Relaxed structures from a DFT study of CH2CH adsorbed on Si-terminated NiSi2(111)

They can include metastable forms and reference structures, such as a clean host or a free molecule. Learned potentials proposed many of the starting structures, and made any amorphous part.

A slab (C2H3Ni36Si72), relaxed in rev-vdW-DF2 with the first 54 atoms held:
113
Lattice="11.5344 0 0 -5.7672 9.9891 0 0 0 27.5" pbc="T T F"
Si 0 2.22 6
Si 3.845 2.22 6
Si 7.69 2.22 6
Si -1.922 5.55 6
Si 1.922 5.55 6
Si 5.767 5.55 6
Si -3.845 8.879 6
Si 0 8.879 6
Si 3.845 8.879 6
Ni 1.922 1.11 6.785
Ni 5.767 1.11 6.785
Ni 9.612 1.11 6.785
Ni 0 4.44 6.785
Ni 3.845 4.44 6.785
Ni 7.69 4.44 6.785
Ni -1.922 7.769 6.785
Ni 1.922 7.769 6.785
Ni 5.767 7.769 6.785
Si 0 0 7.57
Si 3.845 0 7.57
Si 7.69 0 7.57
Si -1.922 3.33 7.57
Si 1.922 3.33 7.57
Si 5.767 3.33 7.57
Si -3.845 6.659 7.57
Si 0 6.659 7.57
Si 3.845 6.659 7.57
Si 1.922 1.11 9.139
Si 5.767 1.11 9.139
Si 9.612 1.11 9.139
Si 0 4.44 9.139
Si 3.845 4.44 9.139
Si 7.69 4.44 9.139
Si -1.922 7.769 9.139
Si 1.922 7.769 9.139
Si 5.767 7.769 9.139
Ni 0 0 9.924
Ni 3.845 0 9.924
Ni 7.69 0 9.924
Ni -1.922 3.33 9.924
Ni 1.922 3.33 9.924
Ni 5.767 3.33 9.924
Ni -3.845 6.659 9.924
Ni 0 6.659 9.924
Ni 3.845 6.659 9.924
Si 0 2.22 10.709
Si 3.845 2.22 10.709
Si 7.69 2.22 10.709
Si -1.922 5.55 10.709
Si 1.922 5.55 10.709
Si 5.767 5.55 10.709
Si -3.845 8.879 10.709
Si 0 8.879 10.709
Si 3.845 8.879 10.709
Si -1.891 3.309 12.274
Si 1.951 3.318 12.274
Si 5.805 3.318 12.278
Si -3.809 6.639 12.281
Si 0.014 6.637 12.267
Si 3.878 6.64 12.28
Si -5.731 9.971 12.271
Si -1.888 9.975 12.272
Si 1.952 9.97 12.274
Ni 1.931 5.544 13.044
Ni 0.035 2.2 13.053
Ni 3.88 2.207 13.06
Ni 7.725 2.2 13.059
Ni -1.893 5.514 13.089
Ni 5.81 5.533 13.071
Ni -3.8 8.867 13.063
Ni 0.028 8.851 13.058
Ni 3.879 8.863 13.052
Si 5.803 1.086 13.825
Si 3.866 4.44 13.814
Si 5.81 7.757 13.848
Si 1.962 1.093 13.855
Si 9.651 1.091 13.853
Si 0.038 4.41 13.881
Si 7.717 4.407 13.89
Si -1.887 7.738 13.865
Si 1.957 7.751 13.852
Si 0.033 2.163 15.43
Si 3.91 2.223 15.426
Si 1.944 5.538 15.421
Si 0.047 8.84 15.438
Si -3.753 8.866 15.449
Si 3.907 8.852 15.424
Si 7.763 2.174 15.454
Si -1.857 5.48 15.481
Si 5.839 5.531 15.473
Ni 5.825 1.075 16.104
Ni 3.879 4.504 16.078
Ni 5.861 7.772 16.149
Ni 2.004 1.109 16.164
Ni 9.668 1.057 16.165
Ni 0.094 4.362 16.205
Ni 7.73 4.375 16.211
Ni -1.855 7.709 16.172
Ni 1.971 7.748 16.16
Si -1.857 3.279 16.925
Si 5.746 3.275 16.939
Si -3.786 6.613 16.902
Si 0.07 6.603 16.917
Si 3.922 6.696 16.876
Si -5.686 9.984 16.884
Si -1.851 9.955 16.904
Si 1.957 9.967 16.88
Si 2.039 3.274 17.006
C 3.384 4.022 18.059
C 4.659 3.353 18.559
H 3.044 4.872 18.671
H 4.521 2.321 18.926
H 5.137 3.942 19.358

A slab (C2H3Ni36Si72), relaxed in rev-vdW-DF2 with the first 54 atoms held:
113
Lattice="11.5344 0 0 -5.7672 9.9891 0 0 0 27.5" pbc="T T F"
Si 0 2.22 6
Si 3.845 2.22 6
Si 7.69 2.22 6
Si -1.922 5.55 6
Si 1.922 5.55 6
Si 5.767 5.55 6
Si -3.845 8.879 6
Si 0 8.879 6
Si 3.845 8.879 6
Ni 1.922 1.11 6.785
Ni 5.767 1.11 6.785
Ni 9.612 1.11 6.785
Ni 0 4.44 6.785
Ni 3.845 4.44 6.785
Ni 7.69 4.44 6.785
Ni -1.922 7.769 6.785
Ni 1.922 7.769 6.785
Ni 5.767 7.769 6.785
Si 0 0 7.57
Si 3.845 0 7.57
Si 7.69 0 7.57
Si -1.922 3.33 7.57
Si 1.922 3.33 7.57
Si 5.767 3.33 7.57
Si -3.845 6.659 7.57
Si 0 6.659 7.57
Si 3.845 6.659 7.57
Si 1.922 1.11 9.139
Si 5.767 1.11 9.139
Si 9.612 1.11 9.139
Si 0 4.44 9.139
Si 3.845 4.44 9.139
Si 7.69 4.44 9.139
Si -1.922 7.769 9.139
Si 1.922 7.769 9.139
Si 5.767 7.769 9.139
Ni 0 0 9.924
Ni 3.845 0 9.924
Ni 7.69 0 9.924
Ni -1.922 3.33 9.924
Ni 1.922 3.33 9.924
Ni 5.767 3.33 9.924
Ni -3.845 6.659 9.924
Ni 0 6.659 9.924
Ni 3.845 6.659 9.924
Si 0 2.22 10.709
Si 3.845 2.22 10.709
Si 7.69 2.22 10.709
Si -1.922 5.55 10.709
Si 1.922 5.55 10.709
Si 5.767 5.55 10.709
Si -3.845 8.879 10.709
Si 0 8.879 10.709
Si 3.845 8.879 10.709
Si -1.889 3.311 12.277
Si 1.955 3.313 12.274
Si 5.8 3.311 12.273
Si -3.813 6.639 12.273
Si 0.034 6.638 12.274
Si 3.878 6.64 12.278
Si -5.736 9.97 12.273
Si -1.891 9.969 12.263
Si 1.956 9.971 12.273
Ni 0.039 2.198 13.062
Ni 3.879 2.192 13.056
Ni 7.721 2.198 13.063
Ni -1.887 5.533 13.062
Ni 1.959 5.53 13.071
Ni 5.803 5.527 13.065
Ni -3.805 8.862 13.055
Ni 0.029 8.862 13.055
Ni 3.879 8.86 13.066
Si 3.883 4.412 13.835
Si 5.807 7.748 13.833
Si 1.955 7.751 13.833
Si 1.96 1.087 13.854
Si 5.803 1.087 13.853
Si 9.65 1.091 13.854
Si 0.036 4.417 13.854
Si 7.729 4.417 13.853
Si -1.886 7.749 13.853
Si 0.062 2.187 15.446
Si 3.9 2.186 15.433
Si 7.74 2.184 15.447
Si -1.864 5.524 15.446
Si -3.791 8.847 15.432
Si 0.051 8.85 15.432
Si 1.981 5.52 15.475
Si 5.829 5.513 15.462
Si 3.899 8.854 15.464
Ni 3.904 4.394 16.118
Ni 1.964 7.748 16.115
Ni 5.831 7.741 16.116
Ni 1.98 1.075 16.163
Ni 5.819 1.077 16.163
Ni 9.669 1.087 16.162
Ni 0.052 4.405 16.161
Ni 7.755 4.404 16.16
Ni -1.87 7.741 16.163
Si -1.865 3.3 16.871
Si 1.99 3.302 16.893
Si 5.813 3.303 16.893
Si -3.803 6.634 16.89
Si 0.063 6.638 16.893
Si 3.907 6.633 16.914
Si -5.714 9.943 16.89
Si 1.976 9.948 16.893
Si -1.868 9.958 16.863
C 3.79 6.588 18.777
H 2.9 6.082 19.177
H 5.585 7.624 19.265
C 4.685 7.116 19.624
H 4.554 7.059 20.708

A slab (C2H3Ni36Si72), relaxed in rev-vdW-DF2 with the first 54 atoms held:
113
Lattice="11.5344 0 0 -5.7672 9.9891 0 0 0 27.5" pbc="T T F"
Si 0 2.22 6
Si 3.845 2.22 6
Si 7.69 2.22 6
Si -1.922 5.55 6
Si 1.922 5.55 6
Si 5.767 5.55 6
Si -3.845 8.879 6
Si 0 8.879 6
Si 3.845 8.879 6
Ni 1.922 1.11 6.785
Ni 5.767 1.11 6.785
Ni 9.612 1.11 6.785
Ni 0 4.44 6.785
Ni 3.845 4.44 6.785
Ni 7.69 4.44 6.785
Ni -1.922 7.769 6.785
Ni 1.922 7.769 6.785
Ni 5.767 7.769 6.785
Si 0 0 7.57
Si 3.845 0 7.57
Si 7.69 0 7.57
Si -1.922 3.33 7.57
Si 1.922 3.33 7.57
Si 5.767 3.33 7.57
Si -3.845 6.659 7.57
Si 0 6.659 7.57
Si 3.845 6.659 7.57
Si 1.922 1.11 9.139
Si 5.767 1.11 9.139
Si 9.612 1.11 9.139
Si 0 4.44 9.139
Si 3.845 4.44 9.139
Si 7.69 4.44 9.139
Si -1.922 7.769 9.139
Si 1.922 7.769 9.139
Si 5.767 7.769 9.139
Ni 0 0 9.924
Ni 3.845 0 9.924
Ni 7.69 0 9.924
Ni -1.922 3.33 9.924
Ni 1.922 3.33 9.924
Ni 5.767 3.33 9.924
Ni -3.845 6.659 9.924
Ni 0 6.659 9.924
Ni 3.845 6.659 9.924
Si 0 2.22 10.709
Si 3.845 2.22 10.709
Si 7.69 2.22 10.709
Si -1.922 5.55 10.709
Si 1.922 5.55 10.709
Si 5.767 5.55 10.709
Si -3.845 8.879 10.709
Si 0 8.879 10.709
Si 3.845 8.879 10.709
Si -1.89 3.309 12.263
Si 1.956 3.311 12.273
Si 5.798 3.31 12.273
Si -3.812 6.642 12.274
Si 0.033 6.64 12.273
Si 3.878 6.64 12.277
Si -5.733 9.968 12.274
Si -1.889 9.97 12.278
Si 1.955 9.968 12.273
Ni 0.029 2.201 13.055
Ni 3.879 2.2 13.066
Ni 7.73 2.201 13.056
Ni -1.887 5.52 13.056
Ni 1.955 5.527 13.063
Ni 5.807 5.527 13.062
Ni -3.808 8.859 13.071
Ni 0.036 8.857 13.065
Ni 3.88 8.862 13.062
Si 1.956 1.091 13.834
Si 5.807 1.088 13.834
Si -1.884 7.741 13.834
Si 9.649 1.089 13.853
Si 0.037 4.416 13.853
Si 3.883 4.42 13.854
Si 7.728 4.415 13.854
Si 1.962 7.746 13.853
Si 5.803 7.746 13.854
Si 0.052 2.189 15.433
Si 7.744 2.186 15.432
Si -1.867 5.514 15.432
Si 1.973 5.513 15.447
Si 5.829 5.515 15.446
Si 3.903 8.853 15.446
Si 3.9 2.194 15.465
Si -3.785 8.848 15.475
Si 0.062 8.841 15.462
Ni 1.966 1.087 16.117
Ni 5.831 1.081 16.117
Ni -1.863 7.721 16.117
Ni 9.665 1.08 16.163
Ni 0.053 4.405 16.163
Ni 3.902 4.416 16.162
Ni 7.747 4.403 16.163
Ni 1.988 7.732 16.16
Ni 5.82 7.734 16.161
Si -1.868 3.297 16.863
Si 1.977 3.287 16.894
Si 5.821 3.282 16.891
Si -3.777 6.63 16.892
Si 0.046 6.631 16.893
Si 3.903 6.628 16.871
Si -5.704 9.966 16.893
Si -1.858 9.959 16.914
Si 1.965 9.962 16.89
C -1.972 9.898 18.777
H -2.863 9.393 19.174
H 5.598 0.929 19.272
C 4.698 0.419 19.627
H 4.572 0.345 20.711
